Relaxed structures from a DFT study of Si at the Σ3 (111)[1-10] symmetric tilt grain boundary (coherent twin) in fcc Rh

They can include metastable forms and reference structures, such as a clean host or a free molecule. Learned potentials proposed many of the starting structures, and made any amorphous part.

A bicrystal and its third vector (Rh143Si), relaxed in r2SCAN:
144
Lattice="8.0623 4.6548 0 -8.0623 4.6548 0 0 0 26.3113" pbc="T T T"
Rh -0.677 1.16 0.001
Rh 2.011 1.161 0.001
Rh -4.708 3.489 0.001
Rh -2.02 3.49 0
Rh 0.667 3.488 0.001
Rh 3.356 3.488 0
Rh 6.043 3.488 -0.001
Rh -3.363 5.815 -0.001
Rh -0.677 5.816 -0.001
Rh 2.011 5.816 0.001
Rh 4.698 5.815 0.001
Rh 0.666 8.143 0
Rh -3.363 2.712 2.198
Rh -0.677 2.712 2.198
Rh 2.011 2.713 2.198
Rh -7.394 5.04 2.198
Rh -4.71 5.038 2.202
Rh -2.02 5.041 2.2
Rh 0.67 5.038 2.202
Rh 3.354 5.04 2.198
Rh 6.042 5.043 2.202
Rh -3.362 7.367 2.199
Rh -0.677 7.367 2.199
Rh 2.011 7.368 2.198
Rh -2.019 1.941 4.39
Rh 0.668 1.937 4.384
Rh 3.355 1.936 4.382
Rh -6.054 4.262 4.39
Rh -3.364 4.264 4.382
Rh -0.675 4.264 4.382
Rh 2.016 4.262 4.39
Rh 4.7 4.265 4.382
Rh 7.386 4.265 4.382
Rh -2.019 6.592 4.388
Rh 0.668 6.591 4.382
Rh 3.355 6.592 4.384
Rh -0.674 1.157 6.582
Rh 2.015 1.165 6.582
Rh -4.702 3.49 6.582
Rh -2.019 3.484 6.573
Rh 0.663 3.49 6.582
Rh 3.352 3.491 6.573
Rh -3.36 5.818 6.581
Rh -0.678 5.818 6.581
Rh 2.009 5.82 6.582
Rh 4.698 5.811 6.582
Rh -2.019 8.141 6.581
Rh 0.672 8.146 6.573
Rh -3.359 2.713 8.778
Rh -0.678 2.713 8.778
Rh 2.014 2.716 8.779
Rh -7.392 5.038 8.779
Rh -4.71 5.038 8.774
Rh 0.672 5.038 8.774
Rh 3.354 5.038 8.779
Rh 6.044 5.044 8.774
Rh -2.019 5.057 8.791
Rh -3.348 7.36 8.791
Rh -0.689 7.36 8.791
Rh 2.011 7.371 8.779
Rh -2.018 1.938 10.96
Rh 0.669 1.938 10.961
Rh 4.718 4.234 10.957
Rh -6.05 4.265 10.96
Rh -3.344 4.296 10.957
Rh -0.693 4.296 10.957
Rh 2.013 4.265 10.96
Rh -4.67 6.592 10.957
Si -2.019 6.592 10.973
Rh 0.633 6.592 10.957
Rh 3.357 6.592 10.96
Rh -0.693 8.888 10.957
Rh -3.35 5.823 13.13
Rh -0.686 5.823 13.13
Rh -2.018 8.131 13.13
Rh -0.679 1.16 13.151
Rh -4.706 3.493 13.151
Rh -2.018 3.482 13.155
Rh 0.67 3.493 13.151
Rh 3.351 3.492 13.155
Rh -6.046 5.814 13.151
Rh 2.01 5.814 13.151
Rh 4.704 5.815 13.151
Rh 0.675 8.147 13.155
Rh 0.669 1.937 15.348
Rh 3.357 1.939 15.349
Rh -3.36 4.264 15.349
Rh -0.677 4.264 15.349
Rh 4.699 4.263 15.349
Rh -2.019 6.592 15.339
Rh 0.668 6.594 15.349
Rh 3.356 6.592 15.348
Rh -0.674 8.918 15.349
Rh -2.019 1.936 15.353
Rh -6.049 4.265 15.353
Rh 2.011 4.265 15.353
Rh 0.668 0.386 17.534
Rh -3.363 2.714 17.534
Rh -0.675 2.714 17.534
Rh 2.013 2.712 17.534
Rh -4.704 5.042 17.536
Rh -2.019 5.041 17.534
Rh 0.667 5.042 17.536
Rh 3.357 5.04 17.534
Rh 6.043 5.038 17.536
Rh -3.362 7.367 17.534
Rh -0.676 7.367 17.534
Rh 2.012 7.367 17.534
Rh -0.676 1.162 19.73
Rh 2.011 1.161 19.73
Rh -4.707 3.488 19.73
Rh -2.019 3.489 19.73
Rh 0.669 3.488 19.73
Rh 3.356 3.489 19.73
Rh 6.043 3.488 19.731
Rh -3.363 5.816 19.731
Rh -0.676 5.816 19.731
Rh 2.012 5.816 19.73
Rh 4.699 5.817 19.73
Rh 0.668 8.143 19.73
Rh -2.02 1.938 21.926
Rh 0.668 1.937 21.924
Rh 3.355 1.937 21.927
Rh -6.052 4.264 21.926
Rh -3.363 4.264 21.927
Rh -0.676 4.264 21.927
Rh 2.012 4.264 21.926
Rh 4.699 4.264 21.927
Rh 7.386 4.264 21.927
Rh -2.02 6.592 21.926
Rh 0.667 6.592 21.927
Rh 3.355 6.592 21.924
Rh 0.667 0.385 24.112
Rh -3.364 2.713 24.112
Rh -0.676 2.713 24.112
Rh 2.011 2.712 24.112
Rh 4.699 2.712 24.112
Rh -4.707 5.04 24.112
Rh -2.02 5.041 24.112
Rh 0.667 5.04 24.112
Rh 3.355 5.04 24.112
Rh 6.042 5.039 24.112
Rh -0.677 7.367 24.112
Rh 2.011 7.367 24.112

A bicrystal and its third vector (Rh59Si), relaxed in r2SCAN:
60
Lattice="4.0312 2.3274 0 -5.3749 4.6548 -0.0001 0.0003 -0.0003 26.2953" pbc="T T T"
Rh -0.669 1.166 0.005
Rh 2.017 1.165 0.001
Rh -2.014 3.494 0.004
Rh 0.674 3.493 0.004
Rh -0.67 5.821 0.005
Rh 0.671 0.388 2.206
Rh -0.669 2.718 2.201
Rh 2.017 2.717 2.206
Rh -2.015 5.045 2.206
Rh 0.674 5.045 2.201
Rh -2.016 1.946 4.39
Rh 0.672 1.94 4.383
Rh 3.356 1.939 4.399
Rh -3.36 4.269 4.384
Rh -0.667 4.265 4.39
Rh -0.668 1.163 6.584
Rh 2.021 1.168 6.582
Rh -2.019 3.486 6.578
Rh 0.665 3.492 6.577
Rh -0.672 5.824 6.584
Rh 0.655 0.379 8.798
Rh -0.673 2.72 8.773
Rh 2.026 2.71 8.802
Rh 0.674 5.041 8.773
Rh -2.016 5.056 8.803
Rh -2.014 1.93 10.955
Rh 0.682 1.918 10.951
Si 3.351 1.939 10.965
Rh -3.374 4.289 10.951
Rh -0.681 4.276 10.955
Rh -0.674 1.152 13.109
Rh 2.029 1.172 13.11
Rh -2.02 3.485 13.147
Rh 0.664 3.492 13.147
Rh -0.684 5.824 13.109
Rh -2.018 1.937 15.339
Rh 0.674 1.939 15.336
Rh 3.36 1.941 15.321
Rh -3.359 4.27 15.336
Rh -0.676 4.266 15.339
Rh 0.671 0.388 17.518
Rh -0.673 2.715 17.52
Rh 2.016 2.713 17.518
Rh -2.018 5.044 17.518
Rh 0.671 5.043 17.52
Rh -0.673 1.164 19.715
Rh 2.015 1.163 19.716
Rh -2.016 3.491 19.714
Rh 0.672 3.491 19.714
Rh -0.673 5.818 19.715
Rh -2.014 1.94 21.911
Rh 0.674 1.94 21.912
Rh 3.359 1.94 21.911
Rh -3.358 4.268 21.912
Rh -0.67 4.268 21.911
Rh 0.674 0.389 24.099
Rh -0.669 2.718 24.097
Rh 2.017 2.716 24.099
Rh -2.014 5.044 24.099
Rh 0.675 5.044 24.097

A bicrystal and its third vector (Rh35Si), relaxed in r2SCAN:
36
Lattice="4.0312 2.3274 0 -4.0312 2.3274 0 0 -0.0004 26.2482" pbc="T T T"
Rh -0.673 1.161 0.007
Rh 2.013 1.164 0.007
Rh 0.67 3.489 0.007
Rh -3.356 2.712 2.206
Rh -0.678 2.713 2.205
Rh 2.014 2.721 2.206
Rh -2.017 1.941 4.413
Rh 0.67 1.941 4.378
Rh 3.358 1.94 4.379
Rh -0.672 1.163 6.58
Rh 2.013 1.168 6.58
Rh 0.668 3.491 6.58
Rh -3.345 2.706 8.798
Rh -0.692 2.706 8.798
Rh 2.012 2.736 8.799
Rh 0.668 1.939 10.933
Rh 3.355 1.94 10.933
Si -2.019 1.94 10.953
Rh -0.693 1.172 13.076
Rh -2.021 3.472 13.076
Rh 0.683 3.5 13.075
Rh -2.019 1.939 15.285
Rh 0.668 1.939 15.297
Rh 3.355 1.939 15.297
Rh 0.668 0.39 17.478
Rh -0.674 2.717 17.478
Rh 2.013 2.715 17.478
Rh -0.674 1.165 19.673
Rh 2.014 1.165 19.673
Rh 0.67 3.493 19.673
Rh -2.017 1.94 21.868
Rh 0.67 1.94 21.87
Rh 3.358 1.94 21.87
Rh 0.669 0.388 24.055
Rh -0.673 2.715 24.055
Rh 2.014 2.714 24.055
